Relaxed structures: SiSTe

In SiSTe, a fraction x of the Si atoms was replaced by Sn. Every composition used one cell of 12 atoms with 4 of these sites, and the atoms and the lattice relaxed.

SiSTe (P21/c), relaxed in rVV10 (our DFT code):
{"group": "P2_1/c", "cell": {"a": 7.445, "b": 7.682, "c": 6.739, "beta": 114.28}, "sites": [["S", "4e", 0.1863, 0.6228, 0.5167], ["Si", "4e", 0.1341, 0.1243, 0.1401], ["Te", "4e", 0.291, 0.1083, 0.5561]]}

SiSTe (P21/c), relaxed in BEEF-vdW (VASP):
{"group": "P2_1/c", "cell": {"a": 7.831, "b": 8.014, "c": 6.837, "beta": 113.07}, "sites": [["S", "4e", 0.1785, 0.6151, 0.5207], ["Si", "4e", 0.1205, 0.1252, 0.1236], ["Te", "4e", 0.269, 0.124, 0.5291]]}

SiSTe (P21/c), relaxed in r2SCAN+rVV10 (our DFT code):
{"group": "P2_1/c", "cell": {"a": 7.452, "b": 7.688, "c": 6.668, "beta": 113.81}, "sites": [["S", "4e", 0.1845, 0.6217, 0.5176], ["Si", "4e", 0.1303, 0.1244, 0.1345], ["Te", "4e", 0.2853, 0.1142, 0.5475]]}

SiSTe (P21/c), relaxed in HSE06+D3(BJ) (our DFT code):
{"group": "P2_1/c", "cell": {"a": 7.196, "b": 7.511, "c": 6.548, "beta": 113.63}, "sites": [["S", "4e", 0.1902, 0.6222, 0.5145], ["Si", "4e", 0.1337, 0.1247, 0.1411], ["Te", "4e", 0.29, 0.1061, 0.557]]}

SiSTe (P21/c), relaxed in LDA (CP2K):
{"group": "P2_1/c", "cell": {"a": 7.332, "b": 7.474, "c": 6.547, "beta": 114.57}, "sites": [["S", "4e", 0.1868, 0.6248, 0.5187], ["Si", "4e", 0.134, 0.1245, 0.144], ["Te", "4e", 0.2897, 0.1034, 0.5642]]}

SnSi3S4Te4 (P1), relaxed in rVV10 (our DFT code):
12
Lattice="7.4199 0.4472 -0.6865 0.4916 7.8302 0.3662 -2.2667 0.1599 6.5105" pbc="T T T"
Te 2.389 3.172 0.243
S 1.706 6.641 0.365
Sn 0.719 1.052 0.979
Si 5.967 5.463 1.936
Te 4.825 7.608 2.694
S 5.132 3.676 2.843
S 0.618 4.75 3.282
Te 0.773 0.759 3.766
Si -0.248 3.024 4.263
Si 4.907 7.45 5.278
S 3.694 1.556 5.577
Te 3.386 5.473 5.916

SnSi3S4Te4 (P1), relaxed in r2SCAN+rVV10 (our DFT code):
12
Lattice="7.4984 0.4788 -0.6434 0.5279 7.8459 0.3298 -2.259 0.1233 6.4156" pbc="T T T"
Te 2.353 3.107 0.212
S 1.735 6.653 0.325
Sn 0.739 1.019 0.927
Si 6.074 5.496 1.945
Te 4.922 7.59 2.693
S 5.247 3.687 2.759
S 0.606 4.768 3.277
Te 0.811 0.814 3.662
Si -0.25 3.013 4.157
Si 5.029 7.462 5.234
S 3.818 1.543 5.558
Te 3.519 5.535 5.864

SnSi3S4Te4 (P1), relaxed in HSE06+D3(BJ) (our DFT code):
12
Lattice="7.2161 0.4922 -0.6501 0.5365 7.6506 0.3572 -2.1882 0.1392 6.3242" pbc="T T T"
Te 2.317 3.08 0.26
S 1.739 6.487 0.349
Sn 0.713 1.01 0.955
Si 5.856 5.401 1.89
Te 4.764 7.512 2.617
S 4.994 3.65 2.76
S 0.66 4.629 3.213
Te 0.75 0.71 3.654
Si -0.227 2.93 4.147
Si 4.841 7.324 5.136
S 3.611 1.575 5.463
Te 3.368 5.386 5.744

SnSi3S4Te4 (P1), relaxed in LDA (CP2K):
12
Lattice="7.2376 0.4383 -0.648 0.4852 7.622 0.3744 -2.196 0.1684 6.3205" pbc="T T T"
Te 2.298 3.103 0.277
S 1.676 6.467 0.406
Sn 0.68 1.028 0.969
Si 5.84 5.331 1.894
Te 4.752 7.461 2.613
S 4.998 3.585 2.79
S 0.637 4.62 3.187
Te 0.762 0.705 3.679
Si -0.234 2.934 4.158
Si 4.81 7.269 5.142
S 3.608 1.551 5.427
Te 3.333 5.317 5.74

SnSiS2Te2 (P21), relaxed in rVV10 (our DFT code):
{"group": "P2_1", "cell": {"a": 7.03, "b": 7.981, "c": 7.322, "beta": 111.9}, "sites": [["S", "2a", 0.2533, 0.6328, 0.826], ["S", "2a", 0.2595, 0.4058, 0.2268], ["Si", "2a", 0.391, 0.624, 0.1441], ["Sn", "2a", 0.0937, 0.3614, 0.8616], ["Te", "2a", 0.2181, 0.0786, 0.7084], ["Te", "2a", 0.3336, 0.8974, 0.2972]]}

SnSiS2Te2 (P21), relaxed in BEEF-vdW (VASP):
{"group": "P2_1", "cell": {"a": 7.142, "b": 8.357, "c": 7.799, "beta": 111.4}, "sites": [["S", "2a", 0.2459, 0.6312, 0.8348], ["S", "2a", 0.2637, 0.4072, 0.2071], ["Si", "2a", 0.3728, 0.6239, 0.1295], ["Sn", "2a", 0.1112, 0.3641, 0.8689], ["Te", "2a", 0.2437, 0.0996, 0.726], ["Te", "2a", 0.3094, 0.874, 0.2842]]}

SnSiS2Te2 (P21), relaxed in r2SCAN+rVV10 (our DFT code):
{"group": "P2_1", "cell": {"a": 6.932, "b": 7.985, "c": 7.422, "beta": 112.12}, "sites": [["S", "2a", 0.2477, 0.6344, 0.8279], ["S", "2a", 0.2633, 0.4021, 0.216], ["Si", "2a", 0.3863, 0.624, 0.1382], ["Sn", "2a", 0.0985, 0.3641, 0.8625], ["Te", "2a", 0.2218, 0.0883, 0.7146], ["Te", "2a", 0.3276, 0.8872, 0.2951]]}

SnSiS2Te2 (P21), relaxed in HSE06+D3(BJ) (our DFT code):
{"group": "P2_1", "cell": {"a": 6.826, "b": 7.786, "c": 7.147, "beta": 111.95}, "sites": [["S", "2a", 0.2514, 0.6326, 0.8205], ["S", "2a", 0.2612, 0.4025, 0.2241], ["Si", "2a", 0.3929, 0.6246, 0.1414], ["Sn", "2a", 0.0926, 0.3628, 0.8607], ["Te", "2a", 0.2138, 0.0804, 0.7098], ["Te", "2a", 0.3344, 0.8971, 0.2959]]}

SnSiS2Te2 (P21), relaxed in LDA (CP2K):
{"group": "P2_1", "cell": {"a": 6.806, "b": 7.732, "c": 7.231, "beta": 112.26}, "sites": [["S", "2a", 0.2486, 0.6343, 0.8257], ["S", "2a", 0.2628, 0.4015, 0.2248], ["Si", "2a", 0.3946, 0.625, 0.1437], ["Sn", "2a", 0.091, 0.3616, 0.8636], ["Te", "2a", 0.2096, 0.0755, 0.7121], ["Te", "2a", 0.3382, 0.9022, 0.2955]]}

Sn3SiS4Te4 (P1), relaxed in rVV10 (our DFT code):
12
Lattice="7.3671 -0.42 -0.7504 -0.4722 7.9335 -0.4779 -2.2794 -0.2605 6.828" pbc="T T T"
S 5.871 0.444 -0.439
Te 1.653 3.285 0.316
Si 0.606 1.018 0.884
Sn 5.295 4.496 1.34
Te 3.675 6.753 1.879
S 4.487 2.4 2.409
Te 0.947 0.573 3.385
S 0.082 4.916 3.368
Sn -0.651 2.727 4.316
Sn 3.901 6.16 4.582
Te 2.981 3.643 5.393
S -1.154 7.104 6.166

Sn3SiS4Te4 (P1), relaxed in r2SCAN+rVV10 (our DFT code):
12
Lattice="7.4697 -0.4683 -0.6962 -0.5219 8.0058 -0.3983 -2.2683 -0.1869 6.7015" pbc="T T T"
S 6.029 0.437 -0.49
S 1.077 7.42 -0.487
Te 1.672 3.255 0.274
Si 0.603 1.054 0.852
Sn 5.324 4.469 1.44
Te 3.723 6.643 1.979
S 4.622 2.355 2.421
Te 0.925 0.73 3.333
S -0.019 5.007 3.333
Sn -0.658 2.817 4.215
Sn 4.036 6.262 4.657
Te 3.013 3.842 5.413

Sn3SiS4Te4 (P1), relaxed in HSE06+D3(BJ) (our DFT code):
12
Lattice="7.1892 -0.4769 -0.7068 -0.5291 7.785 -0.4461 -2.2021 -0.2195 6.6176" pbc="T T T"
S 5.719 0.377 -0.461
Te 1.583 3.244 0.298
Si 0.575 1.031 0.863
Sn 5.115 4.326 1.336
Te 3.535 6.493 1.855
S 4.383 2.259 2.359
Te 0.9 0.621 3.308
S 0.028 4.854 3.262
Sn -0.643 2.709 4.185
Sn 3.81 6.016 4.494
Te 2.889 3.584 5.261
S -1.146 7.017 6.029

Sn3SiS4Te4 (P1), relaxed in LDA (CP2K):
12
Lattice="7.1694 -0.4112 -0.7129 -0.4658 7.7076 -0.4854 -2.2068 -0.2693 6.6112" pbc="T T T"
S 5.69 0.412 -0.406
Te 1.591 3.239 0.313
Si 0.589 1.003 0.868
Sn 5.154 4.356 1.284
Te 3.593 6.559 1.809
S 4.37 2.298 2.3
Te 0.917 0.534 3.311
S 0.074 4.772 3.262
Sn -0.641 2.639 4.178
Sn 3.819 5.959 4.431
Te 2.92 3.5 5.196
S -1.096 6.892 5.932

SnSTe (P21/c), relaxed in r2SCAN+D3(BJ) (our DFT code):
{"group": "P2_1/c", "cell": {"a": 7.429, "b": 8.094, "c": 7.212, "beta": 112.43}, "sites": [["S", "4e", 0.2083, 0.6164, 0.5077], ["Sn", "4e", 0.1457, 0.1326, 0.1627], ["Te", "4e", 0.2954, 0.0821, 0.5711]]}

SnSTe (P21/c), relaxed in rVV10 (our DFT code):
{"group": "P2_1/c", "cell": {"a": 7.326, "b": 7.987, "c": 7.314, "beta": 112.61}, "sites": [["S", "4e", 0.2176, 0.6118, 0.5001], ["Sn", "4e", 0.1515, 0.134, 0.174], ["Te", "4e", 0.2962, 0.0628, 0.5829]]}

SnSTe (P21/c), relaxed in r2SCAN+rVV10 (our DFT code):
{"group": "P2_1/c", "cell": {"a": 7.391, "b": 8.074, "c": 7.197, "beta": 112.31}, "sites": [["S", "4e", 0.2099, 0.6166, 0.5084], ["Sn", "4e", 0.1457, 0.1326, 0.1645], ["Te", "4e", 0.2955, 0.0805, 0.5734]]}

SnSTe (P21/c), relaxed in HSE06+D3(BJ) (our DFT code):
{"group": "P2_1/c", "cell": {"a": 7.13, "b": 7.861, "c": 7.094, "beta": 112.2}, "sites": [["S", "4e", 0.217, 0.6155, 0.5053], ["Sn", "4e", 0.1489, 0.1326, 0.1715], ["Te", "4e", 0.2974, 0.0719, 0.5808]]}

SnSTe (P21/c), relaxed in LDA (CP2K):
{"group": "P2_1/c", "cell": {"a": 7.261, "b": 7.727, "c": 7.054, "beta": 113.74}, "sites": [["S", "4e", 0.2135, 0.6165, 0.5057], ["Sn", "4e", 0.1533, 0.1334, 0.1795], ["Te", "4e", 0.2935, 0.0589, 0.5936]]}
